Relaxed structures from a DFT study of these cases:
- bis(tert-butylimido)bis(dimethylamido)molybdenum adsorbed on a full inhibitor layer of acetic acid (bound by AcOH → C2H3O* + O* + ½ H2; 3.9 per nm²) on bare Mo(110)
- the reaction Mo(NtBu)2(NMe2)2 → Mo(NtBu)(NMe2)2* + NtBu* (Mo(NtBu)2(NMe2)2 = bis(tert-butylimido)bis(dimethylamido)molybdenum) at a full inhibitor layer of acetic acid (bound by AcOH → C2H3O* + O* + ½ H2; 3.9 per nm²) on bare Mo(110)
- the reaction Mo(NtBu)2(NMe2)2 → Mo(NtBu)2(NMe2)* + NMe2* (Mo(NtBu)2(NMe2)2 = bis(tert-butylimido)bis(dimethylamido)molybdenum) at a full inhibitor layer of acetic acid (bound by AcOH → C2H3O* + O* + ½ H2; 3.9 per nm²) on bare Mo(110)
- the reaction [O]* + Mo(NtBu)2(NMe2)2 → NMe2* + [O]Mo(NtBu)2(NMe2) (Mo(NtBu)2(NMe2)2 = bis(tert-butylimido)bis(dimethylamido)molybdenum) at a full inhibitor layer of acetic acid (bound by AcOH → C2H3O* + O* + ½ H2; 3.9 per nm²) on bare Mo(110)
- bis(tert-butylimido)bis(dimethylamido)molybdenum adsorbed on a full inhibitor layer of acetic acid (bound by AcOH → C2H3O* + O* + ½ H2; 3.9 per nm²), less one molecule per cell, on bare Mo(110)
- the reaction Mo(NtBu)2(NMe2)2 → Mo(NtBu)(NMe2)2* + NtBu* (Mo(NtBu)2(NMe2)2 = bis(tert-butylimido)bis(dimethylamido)molybdenum) at a full inhibitor layer of acetic acid (bound by AcOH → C2H3O* + O* + ½ H2; 3.9 per nm²), less one molecule per cell, on bare Mo(110)

They can include metastable forms and reference structures, such as a clean host or a free molecule. Learned potentials proposed many of the starting structures, and made any amorphous part.

A slab (C24H48Mo89N4O12), relaxed in r2SCAN+rVV10 with the first 44 atoms held:
177
Lattice="12.9631 0 0 -6.1003 11.8623 0 0 0 30" pbc="T T F"
Mo 6.482 0 6
Mo 9.15 0.539 6
Mo 11.819 1.078 6
Mo 1.525 1.618 6
Mo 4.194 2.157 6
Mo 6.863 2.696 6
Mo 9.532 3.235 6
Mo -0.762 3.774 6
Mo 1.906 4.314 6
Mo 4.575 4.853 6
Mo 7.244 5.392 6
Mo -3.05 5.931 6
Mo -0.381 6.47 6
Mo 2.288 7.01 6
Mo 4.957 7.549 6
Mo 7.625 8.088 6
Mo -2.669 8.627 6
Mo 0 9.166 6
Mo 2.669 9.706 6
Mo 5.338 10.245 6
Mo -4.957 10.784 6
Mo -2.288 11.323 6
Mo 0 0 8.223
Mo 2.669 0.539 8.223
Mo 5.338 1.078 8.223
Mo 8.007 1.618 8.223
Mo 10.676 2.157 8.223
Mo 0.381 2.696 8.223
Mo 3.05 3.235 8.223
Mo 5.719 3.774 8.223
Mo 8.388 4.314 8.223
Mo -1.906 4.853 8.223
Mo 0.763 5.392 8.223
Mo 3.431 5.931 8.223
Mo 6.1 6.47 8.223
Mo 8.769 7.01 8.223
Mo -1.525 7.549 8.223
Mo 1.144 8.088 8.223
Mo 3.813 8.627 8.223
Mo 6.482 9.166 8.223
Mo -3.813 9.706 8.223
Mo -1.144 10.245 8.223
Mo 1.525 10.784 8.223
Mo 4.194 11.323 8.223
Mo 6.871 2.712 10.445
Mo -0.759 3.76 10.448
Mo 1.903 4.312 10.431
Mo 4.624 4.869 10.439
Mo 9.903 5.932 10.424
Mo 2.32 7.004 10.408
Mo 0.011 9.163 10.393
Mo 2.675 9.73 10.443
Mo 5.32 10.26 10.443
Mo 0.389 11.849 10.435
Mo 9.151 0.562 10.48
Mo 11.823 1.075 10.463
Mo 1.534 1.614 10.458
Mo 4.201 2.171 10.455
Mo 9.52 3.251 10.491
Mo 7.24 5.41 10.484
Mo -0.386 6.476 10.457
Mo 4.974 7.574 10.491
Mo 7.631 8.1 10.484
Mo -2.653 8.655 10.519
Mo -4.937 10.789 10.473
Mo -2.297 11.32 10.504
Mo 0.789 5.425 12.539
Mo -0.025 0.133 12.561
Mo 5.369 1.109 12.598
Mo 3.104 3.313 12.56
Mo 8.469 4.226 12.627
Mo 3.377 5.943 12.623
Mo -1.558 7.592 12.633
Mo 1.187 8.106 12.592
Mo 3.864 8.664 12.602
Mo 1.471 10.747 12.632
Mo 2.702 0.605 12.72
Mo 7.993 1.577 12.682
Mo 10.697 2.18 12.696
Mo 0.265 2.791 12.703
Mo 5.678 3.814 12.711
Mo -1.785 4.908 12.653
Mo 8.802 7.029 12.676
Mo 6.522 9.258 12.674
Mo 4.189 11.322 12.747
Mo 6.061 6.367 12.826
Mo -3.891 9.798 12.838
Mo -1.152 10.276 12.779
O 1.824 6.566 13.826
O 4.431 7.173 13.816
O 8.681 0.023 13.887
O 9.112 2.747 13.907
O -0.235 4.363 13.913
O 4.923 9.791 13.876
O 9.556 5.453 14.094
O 7.381 7.564 14.137
O -0.302 8.591 14.11
O 11.474 0.608 14.207
C -0.476 1.547 14.245
C 4.228 1.867 14.167
C -2.4 6.43 14.201
C 0.699 9.565 14.239
O 2.899 2.15 14.302
C 7.826 8.907 14.349
O -3.523 11.233 14.426
C -2.397 10.495 14.489
N 5.815 4.955 14.614
H 3.71 4.934 14.96
H 7.873 5.364 15.031
H 5.857 1.063 15.334
C 6.983 4.905 15.449
C 4.912 1.593 15.482
C 4.648 5.079 15.499
C 0.024 1.798 15.636
H 0.988 2.302 15.617
H 7.3 3.819 15.592
C -1.96 6.493 15.632
C 1.258 9.578 15.633
H 2.211 10.106 15.644
H -1.029 7.046 15.74
C 7.478 9.31 15.751
H -1.499 9.137 15.911
H 6.402 9.176 15.913
C -2.143 10.007 15.889
H -5.228 10.353 15.926
H 9.957 1.525 16.012
H 5.119 2.513 16.034
H -1.808 5.473 16.002
H 4.622 6.071 15.966
H 1.424 8.545 15.958
H 4.247 0.979 16.097
H 0.127 0.85 16.175
H -0.68 2.439 16.175
H -2.737 6.967 16.24
H 7.9 0.311 16.267
H 4.689 4.322 16.292
H 0.578 10.057 16.345
H 6.807 5.459 16.41
H -3.086 9.78 16.388
H 8.009 8.682 16.48
H -1.654 10.803 16.464
H 10.193 3.058 16.863
C 9.805 2.045 16.963
C 7.813 0.733 17.274
N 8.384 2.065 17.272
H 6.765 0.762 17.568
Mo 7.493 3.732 17.649
H 10.36 1.516 17.749
H 3.441 2.789 17.928
H 8.368 0.081 17.961
N 6.001 3.382 18.48
N 8.594 4.764 18.542
H -2.061 6.094 18.521
H -3.382 7.27 18.479
H 4.225 1.405 18.703
H 3.997 5.145 18.682
C 3.828 2.407 18.873
C -2.851 6.557 19.112
C 4.917 3.331 19.431
H 3.002 2.339 19.584
C 4.358 4.743 19.63
C 9.149 5.497 19.653
H 7.463 6.847 19.817
H -2.397 7.103 19.942
H 10.701 4.013 19.957
H 5.127 5.41 20.019
H 3.524 4.718 20.334
C 9.909 4.495 20.531
C 8.032 6.167 20.455
H 5.878 1.774 20.593
C 5.461 2.77 20.749
H 9.23 3.723 20.899
H 7.35 5.416 20.857
H 6.246 3.416 21.145
H 8.449 6.739 21.287
H 10.356 5.008 21.386
H 4.657 2.703 21.484

A slab (C24H48Mo89N4O12), relaxed in r2SCAN+rVV10 with the first 44 atoms held:
177
Lattice="12.9631 0 0 -6.1003 11.8623 0 0 0 30" pbc="T T F"
Mo 6.482 0 6
Mo 9.15 0.539 6
Mo 11.819 1.078 6
Mo 1.525 1.618 6
Mo 4.194 2.157 6
Mo 6.863 2.696 6
Mo 9.532 3.235 6
Mo -0.762 3.774 6
Mo 1.906 4.314 6
Mo 4.575 4.853 6
Mo 7.244 5.392 6
Mo -3.05 5.931 6
Mo -0.381 6.47 6
Mo 2.288 7.01 6
Mo 4.957 7.549 6
Mo 7.625 8.088 6
Mo -2.669 8.627 6
Mo 0 9.166 6
Mo 2.669 9.706 6
Mo 5.338 10.245 6
Mo -4.957 10.784 6
Mo -2.288 11.323 6
Mo 0 0 8.223
Mo 2.669 0.539 8.223
Mo 5.338 1.078 8.223
Mo 8.007 1.618 8.223
Mo 10.676 2.157 8.223
Mo 0.381 2.696 8.223
Mo 3.05 3.235 8.223
Mo 5.719 3.774 8.223
Mo 8.388 4.314 8.223
Mo -1.906 4.853 8.223
Mo 0.763 5.392 8.223
Mo 3.431 5.931 8.223
Mo 6.1 6.47 8.223
Mo 8.769 7.01 8.223
Mo -1.525 7.549 8.223
Mo 1.144 8.088 8.223
Mo 3.813 8.627 8.223
Mo 6.482 9.166 8.223
Mo -3.813 9.706 8.223
Mo -1.144 10.245 8.223
Mo 1.525 10.784 8.223
Mo 4.194 11.323 8.223
Mo 1.536 1.624 10.449
Mo 6.866 2.71 10.448
Mo -0.759 3.766 10.448
Mo 1.901 4.317 10.436
Mo 4.622 4.867 10.448
Mo 9.903 5.936 10.43
Mo 2.321 7.005 10.41
Mo 0.013 9.163 10.394
Mo 2.677 9.728 10.438
Mo 5.321 10.26 10.439
Mo 0.391 11.844 10.421
Mo 9.153 0.559 10.47
Mo 11.828 1.075 10.46
Mo 4.195 2.173 10.457
Mo 9.518 3.252 10.496
Mo 7.242 5.404 10.489
Mo -0.385 6.48 10.461
Mo 4.976 7.573 10.485
Mo 7.628 8.102 10.476
Mo -2.652 8.654 10.526
Mo -4.933 10.786 10.466
Mo -2.296 11.323 10.506
Mo 0.787 5.43 12.543
Mo 0.007 0.142 12.553
Mo 5.372 1.11 12.599
Mo 3.109 3.294 12.589
Mo 8.458 4.24 12.64
Mo 3.376 5.94 12.633
Mo 1.19 8.105 12.598
Mo 3.869 8.662 12.592
Mo 1.48 10.738 12.622
Mo 2.666 0.615 12.711
Mo 7.976 1.568 12.679
Mo 10.689 2.18 12.675
Mo 0.253 2.796 12.703
Mo 5.666 3.816 12.72
Mo -1.805 4.933 12.653
Mo 8.8 7.027 12.689
Mo -1.547 7.599 12.656
Mo 6.543 9.241 12.665
Mo 4.219 11.32 12.738
Mo 6.074 6.358 12.841
Mo -3.88 9.801 12.834
Mo -1.141 10.296 12.774
O 8.698 0.025 13.847
O 1.828 6.569 13.829
O 4.436 7.184 13.8
O 9.132 2.727 13.876
O -0.256 4.368 13.898
O 4.945 9.784 13.852
O 9.545 5.501 14.094
O 7.346 7.637 14.112
O -0.28 8.605 14.128
O 11.535 0.542 14.202
C -0.513 1.56 14.247
C 4.348 1.975 14.199
C -2.401 6.451 14.23
C 0.692 9.601 14.244
O 2.979 2.072 14.293
C 7.865 8.938 14.36
O -3.516 11.244 14.415
C -2.372 10.545 14.492
N 5.873 4.959 14.574
H 7.844 4.247 14.987
H 3.77 5.05 14.994
C 7.051 4.833 15.445
C 5.014 1.934 15.546
H 6.067 2.206 15.497
C 4.736 5.192 15.486
C -0.051 1.851 15.642
H 0.761 2.577 15.649
C 1.238 9.693 15.637
H 2.159 10.274 15.637
H 7.459 5.809 15.725
C -1.967 6.503 15.664
H -1.033 7.05 15.774
C 7.511 9.348 15.756
H 4.952 0.918 15.948
H 4.759 6.211 15.886
H -1.476 9.202 15.929
H 6.436 9.213 15.916
C -2.116 10.075 15.895
H -5.193 10.391 15.93
H -1.823 5.481 16.029
H 1.445 8.685 16.01
H 0.293 0.929 16.122
H -0.89 2.255 16.221
H 4.505 2.583 16.26
H 4.79 4.495 16.326
H -2.741 6.98 16.276
H 0.53 10.172 16.318
H 7.749 0.813 16.359
H 6.776 4.308 16.368
H -3.059 9.866 16.401
H 9.039 2.825 16.524
H 8.036 8.723 16.489
H -1.629 10.879 16.458
H 2.97 0.818 17.243
H 2.69 3.311 17.226
C 7.631 0.807 17.451
C 8.916 2.824 17.616
H 6.429 6.82 17.564
H 6.685 0.328 17.706
H 8.449 0.2 17.862
N 7.68 2.154 17.994
H 9.78 2.298 18.046
H 8.919 3.852 17.977
C 2.768 0.784 18.315
C 2.426 3.267 18.285
H 1.343 3.127 18.357
H 1.702 0.584 18.453
H 4.184 6.151 18.483
H 7.869 6.765 18.595
C 6.801 6.99 18.576
H 2.69 4.218 18.748
H 6.66 8.045 18.821
H -2.766 11.824 18.755
N 4.584 2.296 18.897
C 3.154 2.112 18.981
Mo 6.196 3.002 18.97
N 6.33 4.724 19.275
C 4.547 6.376 19.487
C 6.049 6.104 19.577
H 4.331 7.423 19.71
H 4.008 5.748 20.199
C 2.772 2.078 20.466
H 1.696 1.925 20.578
H 3.047 3.019 20.945
H 3.297 1.267 20.973
C 6.553 6.38 20.999
H 7.622 6.178 21.069
H 6.374 7.424 21.265
H 6.033 5.74 21.714

A slab (C14H24Mo88NO11), relaxed in r2SCAN+rVV10 with the first 44 atoms held:
138
Lattice="12.9631 0 0 -6.1003 11.8623 0 0 0 30" pbc="T T F"
Mo 6.482 0 6
Mo 9.15 0.539 6
Mo 11.819 1.078 6
Mo 1.525 1.618 6
Mo 4.194 2.157 6
Mo 6.863 2.696 6
Mo 9.532 3.235 6
Mo -0.762 3.774 6
Mo 1.906 4.314 6
Mo 4.575 4.853 6
Mo 7.244 5.392 6
Mo -3.05 5.931 6
Mo -0.381 6.47 6
Mo 2.288 7.01 6
Mo 4.957 7.549 6
Mo 7.625 8.088 6
Mo -2.669 8.627 6
Mo 0 9.166 6
Mo 2.669 9.706 6
Mo 5.338 10.245 6
Mo -4.957 10.784 6
Mo -2.288 11.323 6
Mo 0 0 8.223
Mo 2.669 0.539 8.223
Mo 5.338 1.078 8.223
Mo 8.007 1.618 8.223
Mo 10.676 2.157 8.223
Mo 0.381 2.696 8.223
Mo 3.05 3.235 8.223
Mo 5.719 3.774 8.223
Mo 8.388 4.314 8.223
Mo -1.906 4.853 8.223
Mo 0.763 5.392 8.223
Mo 3.431 5.931 8.223
Mo 6.1 6.47 8.223
Mo 8.769 7.01 8.223
Mo -1.525 7.549 8.223
Mo 1.144 8.088 8.223
Mo 3.813 8.627 8.223
Mo 6.482 9.166 8.223
Mo -3.813 9.706 8.223
Mo -1.144 10.245 8.223
Mo 1.525 10.784 8.223
Mo 4.194 11.323 8.223
Mo 6.867 2.707 10.441
Mo 4.608 4.858 10.441
Mo 9.884 5.927 10.446
Mo 2.301 6.99 10.399
Mo 0.012 9.16 10.381
Mo 5.338 10.265 10.44
Mo 0.384 11.828 10.415
Mo 9.151 0.558 10.474
Mo 11.836 1.083 10.465
Mo 1.54 1.629 10.455
Mo 4.184 2.163 10.451
Mo 9.524 3.258 10.512
Mo -0.755 3.766 10.457
Mo 1.913 4.342 10.456
Mo 7.265 5.424 10.474
Mo -0.39 6.475 10.467
Mo 4.973 7.535 10.508
Mo 7.615 8.095 10.471
Mo -2.655 8.642 10.504
Mo 2.689 9.709 10.46
Mo -4.919 10.798 10.463
Mo -2.298 11.334 10.494
Mo 3.824 8.684 12.515
Mo 0.028 0.132 12.557
Mo 5.398 1.068 12.6
Mo 3.114 3.269 12.6
Mo 5.748 3.775 12.583
Mo 0.802 5.442 12.564
Mo -1.544 7.579 12.626
Mo 1.181 8.083 12.6
Mo 1.447 10.733 12.633
Mo 7.977 1.566 12.68
Mo 10.687 2.199 12.68
Mo 0.29 2.803 12.711
Mo 8.434 4.23 12.689
Mo -1.806 4.935 12.674
Mo 8.848 7.052 12.734
Mo 6.532 9.231 12.655
Mo -3.964 9.8 12.734
Mo -1.14 10.277 12.747
Mo 4.196 11.368 12.72
Mo 2.691 0.642 12.753
Mo 3.444 5.98 12.756
Mo 5.97 6.377 12.785
O 8.684 0.017 13.85
O 4.889 9.808 13.785
O 9.128 2.721 13.892
O -0.248 4.373 13.909
O 1.835 6.616 13.882
C 4.699 2.318 14.138
O 7.127 7.63 14.089
O -0.373 8.632 14.119
O 11.549 0.543 14.183
C -0.511 1.571 14.242
O 9.452 5.463 14.159
C -2.466 6.399 14.231
C 0.651 9.576 14.242
O 3.323 2.088 14.316
C 8.127 8.59 14.276
C -2.145 11.149 14.347
O -3.513 11.129 14.362
N 4.562 6.308 14.583
H 3.797 4.35 14.956
H 5.132 8.321 15.049
H 6.067 3.564 15.299
C 5.458 2.657 15.407
C 4.004 5.28 15.475
C 4.594 7.485 15.462
C -0.053 1.84 15.643
H 6.164 1.858 15.643
C 1.168 9.62 15.648
H 0.75 2.577 15.661
C -2.004 6.536 15.651
H 3.571 7.807 15.695
C 8.357 8.806 15.745
H 1.966 10.358 15.739
C -1.633 11.479 15.718
H -0.57 11.7 15.726
H -1.308 7.364 15.765
H -1.492 5.611 15.936
H 3.055 5.643 15.888
H 1.561 8.631 15.906
H -3.605 9.181 15.941
H 3.903 0.454 16.137
H 0.303 0.911 16.1
H 7.641 9.542 16.125
H -0.894 2.222 16.231
H 4.778 2.791 16.252
H 4.689 5.081 16.306
H -2.857 6.672 16.319
H 8.202 7.868 16.285
H 5.077 7.213 16.41
H 0.376 9.85 16.364
H -1.81 10.611 16.364

A molecule (C10H24MoN3O, net moment 1 μB), relaxed in r2SCAN+rVV10:
39
C10H24MoN3O
O -1.162 -0.579 -2.087
Mo 0.073 -0.533 -0.91
C -0.484 2.952 -1.743
C 0.335 2.582 -0.5
C -0.459 2.934 0.771
C 1.677 3.324 -0.499
N 0.567 1.174 -0.465
H -1.433 2.415 -1.748
H 0.062 2.684 -2.649
H -0.681 4.026 -1.762
H -1.424 2.427 0.767
H 0.093 2.633 1.661
H -0.626 4.013 0.807
H 2.26 3.048 -1.379
H 2.253 3.064 0.39
H 1.52 4.405 -0.513
C -2.832 -1.428 0.946
C -1.457 -1.623 1.591
C -1.347 -0.78 2.873
C -1.228 -3.105 1.925
N -0.401 -1.197 0.724
H -2.996 -0.373 0.717
H -2.898 -1.988 0.012
H -3.625 -1.768 1.615
H -0.371 -0.917 3.337
H -1.477 0.278 2.641
H -2.124 -1.083 3.578
H -1.279 -3.709 1.018
H -1.995 -3.454 2.619
H -0.247 -3.244 2.38
C 2.809 -1.671 -0.654
N 1.659 -1.519 -1.516
C 1.915 -1.883 -2.893
H 3.627 -1.001 -0.955
H 3.187 -2.702 -0.693
H 2.545 -1.444 0.379
H 2.707 -1.26 -3.333
H 1.014 -1.767 -3.494
H 2.243 -2.929 -2.959

A slab (C22H45Mo89N4O10), relaxed in r2SCAN+rVV10 with the first 44 atoms held:
170
Lattice="12.9631 0 0 -6.1003 11.8623 0 0 0 30" pbc="T T F"
Mo 6.482 0 6
Mo 9.15 0.539 6
Mo 11.819 1.078 6
Mo 1.525 1.618 6
Mo 4.194 2.157 6
Mo 6.863 2.696 6
Mo 9.532 3.235 6
Mo -0.762 3.774 6
Mo 1.906 4.314 6
Mo 4.575 4.853 6
Mo 7.244 5.392 6
Mo -3.05 5.931 6
Mo -0.381 6.47 6
Mo 2.288 7.01 6
Mo 4.957 7.549 6
Mo 7.625 8.088 6
Mo -2.669 8.627 6
Mo 0 9.166 6
Mo 2.669 9.706 6
Mo 5.338 10.245 6
Mo -4.957 10.784 6
Mo -2.288 11.323 6
Mo 0 0 8.223
Mo 2.669 0.539 8.223
Mo 5.338 1.078 8.223
Mo 8.007 1.618 8.223
Mo 10.676 2.157 8.223
Mo 0.381 2.696 8.223
Mo 3.05 3.235 8.223
Mo 5.719 3.774 8.223
Mo 8.388 4.314 8.223
Mo -1.906 4.853 8.223
Mo 0.763 5.392 8.223
Mo 3.431 5.931 8.223
Mo 6.1 6.47 8.223
Mo 8.769 7.01 8.223
Mo -1.525 7.549 8.223
Mo 1.144 8.088 8.223
Mo 3.813 8.627 8.223
Mo 6.482 9.166 8.223
Mo -3.813 9.706 8.223
Mo -1.144 10.245 8.223
Mo 1.525 10.784 8.223
Mo 4.194 11.323 8.223
Mo 1.887 4.324 10.43
Mo 9.901 5.913 10.421
Mo 2.313 7.023 10.446
Mo 0.021 9.155 10.361
Mo 5.343 10.262 10.428
Mo 0.39 11.825 10.418
Mo 9.16 0.557 10.5
Mo 11.837 1.066 10.473
Mo 1.533 1.62 10.463
Mo 4.178 2.167 10.468
Mo 6.853 2.712 10.475
Mo 9.519 3.249 10.515
Mo -0.756 3.744 10.457
Mo 4.602 4.857 10.456
Mo 7.261 5.412 10.476
Mo -0.389 6.464 10.46
Mo 4.976 7.551 10.497
Mo 7.613 8.102 10.491
Mo -2.654 8.629 10.482
Mo 2.681 9.709 10.451
Mo -4.909 10.788 10.459
Mo -2.28 11.344 10.481
Mo 12.92 0.054 12.593
Mo 3.058 3.271 12.597
Mo 5.731 3.823 12.624
Mo 0.762 5.423 12.559
Mo -1.506 7.628 12.596
Mo 1.126 8.087 12.618
Mo 3.92 8.712 12.604
Mo -1.113 10.262 12.642
Mo 1.451 10.708 12.565
Mo 5.387 1.078 12.652
Mo 7.933 1.556 12.697
Mo 10.634 2.225 12.692
Mo 0.239 2.776 12.708
Mo 8.396 4.303 12.72
Mo -1.846 4.899 12.661
Mo 3.378 5.901 12.674
Mo 8.89 6.998 12.729
Mo 6.609 9.225 12.662
Mo -3.892 9.783 12.678
Mo 4.163 11.257 12.699
Mo 2.644 0.602 12.757
Mo 6.05 6.49 12.767
O 1.823 6.619 13.805
O 4.425 7.159 13.811
O 2.56 11.829 13.811
O 9.058 2.743 13.885
O -0.262 4.359 13.905
O 11.4 0.578 14.125
C 4.585 2.38 14.109
C -0.534 1.504 14.236
O 9.553 5.447 14.217
C -2.413 6.426 14.183
C 8.047 8.275 14.23
O 3.233 2.078 14.307
O 6.692 7.914 14.262
O -3.404 11.073 14.341
C -2.031 11.068 14.324
H 6.004 3.884 14.847
C 5.203 3.192 15.214
C -1.797 6.664 15.53
H -1.124 7.527 15.503
H 2.502 8.325 15.471
H 1.948 4.324 15.578
C 8.484 8.671 15.613
H -3.433 8.962 15.641
C -0.091 1.69 15.651
H 0.817 2.291 15.695
H 4.474 3.814 15.744
C -1.474 11.392 15.681
H -0.389 11.497 15.661
H -1.208 5.785 15.812
H 5.735 2.548 15.924
H 5.023 8.621 15.926
H 2.221 10.025 15.915
H 7.877 9.503 15.984
H 4.167 0.442 16.079
H 0.106 0.715 16.112
H -0.875 2.195 16.225
H 1.692 5.932 16.266
H -2.566 6.837 16.287
H 8.328 7.821 16.284
C 2.292 9.003 16.3
H 4.661 10.324 16.286
H 6.805 5.997 16.355
H -1.734 10.575 16.365
C 1.749 4.875 16.513
H 1.329 8.721 16.736
C 4.741 9.32 16.715
H 7.111 4.303 16.788
H 0.765 4.536 16.874
H 8.416 5.481 16.907
H 2.982 2.595 16.953
C 7.341 5.337 17.043
C 3.41 8.903 17.346
N 2.785 4.628 17.489
H 5.53 9.329 17.47
C 2.889 3.228 17.848
N 3.469 7.537 17.797
H 6.88 7.77 18.23
H 3.038 10.847 18.229
H 1.997 2.891 18.396
H 3.761 3.055 18.482
C 6.93 5.625 18.492
Mo 3.807 5.973 18.51
C 3.088 9.802 18.545
N 5.502 5.486 18.615
H 8.438 7.159 18.829
C 7.352 7.042 18.891
H 2.129 9.523 18.985
H 7.27 3.592 19.165
H 8.68 4.655 19.337
H 3.861 9.702 19.309
C 7.592 4.602 19.423
H 1.408 7.015 19.801
H 7.037 7.253 19.915
N 3.164 6.012 20.365
H 7.318 4.797 20.462
C 1.927 6.689 20.702
H 4.795 5.058 21.26
H 1.256 6.022 21.26
H 2.115 7.573 21.329
C 3.871 5.556 21.543
H 3.255 4.851 22.119
H 4.112 6.398 22.21

A slab (C22H45Mo89N4O10), relaxed in r2SCAN+rVV10 with the first 44 atoms held:
170
Lattice="12.9631 0 0 -6.1003 11.8623 0 0 0 30" pbc="T T F"
Mo 6.482 0 6
Mo 9.15 0.539 6
Mo 11.819 1.078 6
Mo 1.525 1.618 6
Mo 4.194 2.157 6
Mo 6.863 2.696 6
Mo 9.532 3.235 6
Mo -0.762 3.774 6
Mo 1.906 4.314 6
Mo 4.575 4.853 6
Mo 7.244 5.392 6
Mo -3.05 5.931 6
Mo -0.381 6.47 6
Mo 2.288 7.01 6
Mo 4.957 7.549 6
Mo 7.625 8.088 6
Mo -2.669 8.627 6
Mo 0 9.166 6
Mo 2.669 9.706 6
Mo 5.338 10.245 6
Mo -4.957 10.784 6
Mo -2.288 11.323 6
Mo 0 0 8.223
Mo 2.669 0.539 8.223
Mo 5.338 1.078 8.223
Mo 8.007 1.618 8.223
Mo 10.676 2.157 8.223
Mo 0.381 2.696 8.223
Mo 3.05 3.235 8.223
Mo 5.719 3.774 8.223
Mo 8.388 4.314 8.223
Mo -1.906 4.853 8.223
Mo 0.763 5.392 8.223
Mo 3.431 5.931 8.223
Mo 6.1 6.47 8.223
Mo 8.769 7.01 8.223
Mo -1.525 7.549 8.223
Mo 1.144 8.088 8.223
Mo 3.813 8.627 8.223
Mo 6.482 9.166 8.223
Mo -3.813 9.706 8.223
Mo -1.144 10.245 8.223
Mo 1.525 10.784 8.223
Mo 4.194 11.323 8.223
Mo 1.887 4.33 10.431
Mo 4.595 4.846 10.441
Mo 2.318 7.02 10.449
Mo 0.025 9.153 10.362
Mo 5.343 10.263 10.429
Mo 0.395 11.823 10.421
Mo 9.165 0.557 10.501
Mo 11.839 1.071 10.473
Mo 1.534 1.627 10.46
Mo 4.177 2.164 10.463
Mo 6.852 2.703 10.466
Mo 9.516 3.249 10.514
Mo -0.762 3.752 10.465
Mo 7.255 5.408 10.463
Mo 9.887 5.925 10.453
Mo -0.391 6.471 10.468
Mo 4.975 7.547 10.487
Mo 7.617 8.11 10.479
Mo -2.646 8.634 10.49
Mo 2.688 9.705 10.454
Mo -4.91 10.794 10.46
Mo -2.283 11.344 10.478
Mo -0.033 0.069 12.582
Mo 3.062 3.277 12.594
Mo 5.736 3.807 12.618
Mo 0.772 5.43 12.567
Mo -1.489 7.62 12.594
Mo 1.141 8.09 12.625
Mo 3.958 8.706 12.621
Mo 6.595 9.222 12.618
Mo -1.097 10.255 12.642
Mo 1.465 10.702 12.568
Mo 5.38 1.067 12.65
Mo 7.942 1.558 12.699
Mo 10.649 2.225 12.698
Mo 0.245 2.788 12.712
Mo 8.409 4.248 12.708
Mo -1.851 4.926 12.68
Mo 3.395 5.906 12.673
Mo 6.066 6.435 12.686
Mo -3.865 9.784 12.712
Mo 4.169 11.253 12.702
Mo 2.649 0.62 12.76
Mo 8.862 7.037 12.752
O 1.851 6.629 13.811
O 4.511 7.141 13.809
O 2.571 11.828 13.812
O 9.078 2.728 13.902
O -0.26 4.369 13.91
O 11.409 0.575 14.128
C 4.593 2.389 14.105
O 7.083 7.711 14.11
C -0.531 1.507 14.232
O 9.488 5.481 14.219
C -2.44 6.422 14.183
O 3.239 2.102 14.311
C 8.174 8.582 14.256
O -3.352 11.111 14.347
C -1.973 11.123 14.315
H 6.014 3.903 14.827
C 5.22 3.206 15.202
C -1.853 6.699 15.535
H -1.145 7.532 15.487
H 2.65 8.292 15.453
C -0.075 1.689 15.645
H 1.961 4.325 15.576
H -0.327 11.583 15.637
H 0.823 2.304 15.685
H 4.494 3.825 15.738
C -4.517 8.829 15.71
C -1.409 11.449 15.669
H 5.763 2.567 15.908
H -1.306 5.812 15.873
H 5.194 8.431 15.873
H -3.501 9.183 15.865
H 2.473 10.009 15.888
H 4.213 0.48 16.086
H 0.145 0.713 16.093
H 7.761 9.594 16.089
H -0.861 2.174 16.234
H 4.946 10.16 16.213
H 1.754 5.929 16.291
H -2.631 6.937 16.264
H 8.277 7.913 16.28
C 2.494 8.988 16.279
H -1.632 10.616 16.348
H 6.9 6.005 16.377
C 1.793 4.867 16.522
H 7.222 4.288 16.687
H 1.525 8.763 16.734
C 4.968 9.158 16.655
H 2.994 2.554 16.917
H 0.811 4.545 16.901
H 8.512 5.467 16.901
C 7.438 5.304 17.02
C 3.621 8.831 17.308
H 5.761 9.127 17.404
N 2.845 4.585 17.473
C 2.92 3.18 17.818
N 3.609 7.471 17.773
H 3.379 10.805 18.172
H 2.022 2.859 18.368
H 3.791 2.982 18.447
H 7.011 7.645 18.389
C 7.02 5.484 18.483
Mo 3.906 5.9 18.491
C 3.376 9.763 18.501
N 5.588 5.369 18.589
H 8.556 6.96 18.938
H 7.32 3.4 18.999
C 7.468 6.859 18.991
H 2.412 9.544 18.963
C 7.658 4.381 19.337
H 8.747 4.421 19.262
H 4.157 9.628 19.251
H 1.56 7.048 19.802
H 7.156 6.998 20.028
N 3.269 5.959 20.349
H 7.379 4.501 20.386
C 2.063 6.683 20.697
H 4.868 4.937 21.231
H 1.362 6.036 21.243
H 2.288 7.546 21.341
C 3.959 5.461 21.52
H 3.322 4.767 22.085
H 4.227 6.284 22.199
